Relaxed structures from a DFT study of gaseous AlH(SiMe3); name: hydrido(trimethylsilyl)aluminium

They can include metastable forms and fragments. An ion may have rearranged or come apart. Learned potentials proposed many of the starting structures.

The neutral form of AlH(SiMe3) (1 Al, 3 C, 10 H and 1 Si atoms, doublet), relaxed in ωB97X-D3(BJ):
15
pbc="F F F"
Al -1.861 0.281 1.924
H -1.512 1.332 3.095
C 0.106 1.6 -0.749
Si -0.219 -0.042 0.115
C 1.398 -0.668 0.853
C -0.823 -1.286 -1.157
H 0.49 2.356 -0.046
H -0.809 2.003 -1.213
H 0.856 1.467 -1.547
H 1.808 0.044 1.587
H 2.15 -0.805 0.058
H 1.265 -1.638 1.358
H -1.011 -2.269 -0.696
H -1.763 -0.953 -1.626
H -0.074 -1.422 -1.955

The cation of AlH(SiMe3) (1 Al, 3 C, 10 H and 1 Si atoms, charge +1, singlet), relaxed in ωB97X-D3(BJ):
15
pbc="F F F"
Al -1.54 0.489 1.916
H -2.506 0.797 3.119
C 0.232 1.643 -0.828
Si -0.011 0.004 0.013
C 1.53 -0.667 0.808
C -0.926 -1.242 -1.02
H 0.704 2.39 -0.172
H -0.707 2.06 -1.223
H 0.908 1.486 -1.687
H 2.012 0.061 1.477
H 2.25 -0.902 0.004
H 1.347 -1.598 1.366
H -1.128 -2.177 -0.475
H -1.875 -0.848 -1.415
H -0.29 -1.497 -1.885

The anion of AlH(SiMe3) (1 Al, 3 C, 10 H and 1 Si atoms, charge -1, singlet), relaxed in ωB97X-D3(BJ):
15
pbc="F F F"
Al 1.632 1.048 -2.218
H 1.923 2.36 -1.193
C -0.645 -1.628 -0.726
Si 0.201 0.053 -0.383
C -1.255 1.166 0.163
C 1.162 -0.269 1.239
H -1.239 -1.978 0.139
H -1.32 -1.555 -1.597
H 0.106 -2.401 -0.963
H -1.833 0.705 0.986
H -1.95 1.353 -0.674
H -0.881 2.145 0.508
H 1.986 -0.985 1.077
H 0.505 -0.682 2.026
H 1.606 0.668 1.614

The neutral form of Al(SiMe3) (1 Al, 3 C, 9 H and 1 Si atoms, singlet), relaxed in ωB97X-D3(BJ):
14
pbc="F F F"
Al 2.234 -2 -0.508
C 0.89 0.97 1.182
Si 0.374 -0.333 -0.087
C -1.177 -1.188 0.578
C -0.116 0.579 -1.669
H 1.766 1.544 0.841
H 1.148 0.512 2.151
H 0.07 1.686 1.36
H -0.977 -1.707 1.53
H -1.565 -1.935 -0.134
H -1.978 -0.453 0.761
H -0.474 -0.117 -2.445
H 0.732 1.142 -2.092
H -0.927 1.3 -1.467

The cation of Al(SiMe3) (1 Al, 3 C, 9 H and 1 Si atoms, charge +1, doublet), relaxed in ωB97X-D3(BJ):
14
pbc="F F F"
Al -0.073 1.607 2.357
C 1.452 -0.971 0.5
Si -0.006 0.137 0.201
C -1.659 -0.708 0.226
C 0.219 1.392 -1.148
H 1.321 -1.611 1.386
H 1.558 -1.638 -0.374
H 2.394 -0.41 0.599
H -1.79 -1.348 1.112
H -2.496 0.004 0.17
H -1.721 -1.36 -0.663
H 0.259 0.852 -2.111
H 1.161 1.952 -1.048
H -0.618 2.103 -1.205

The anion of Al(SiMe3) (1 Al, 3 C, 9 H and 1 Si atoms, charge -1, doublet), relaxed in ωB97X-D3(BJ):
14
pbc="F F F"
Al 2.213 -2.194 -0.469
C 0.856 0.992 1.155
Si 0.477 -0.388 -0.114
C -1.124 -1.189 0.561
C -0.131 0.604 -1.634
H 1.733 1.585 0.842
H 1.091 0.557 2.141
H 0.001 1.685 1.274
H -0.935 -1.704 1.519
H -1.521 -1.936 -0.147
H -1.909 -0.429 0.731
H -0.515 -0.077 -2.412
H 0.697 1.179 -2.084
H -0.934 1.315 -1.364
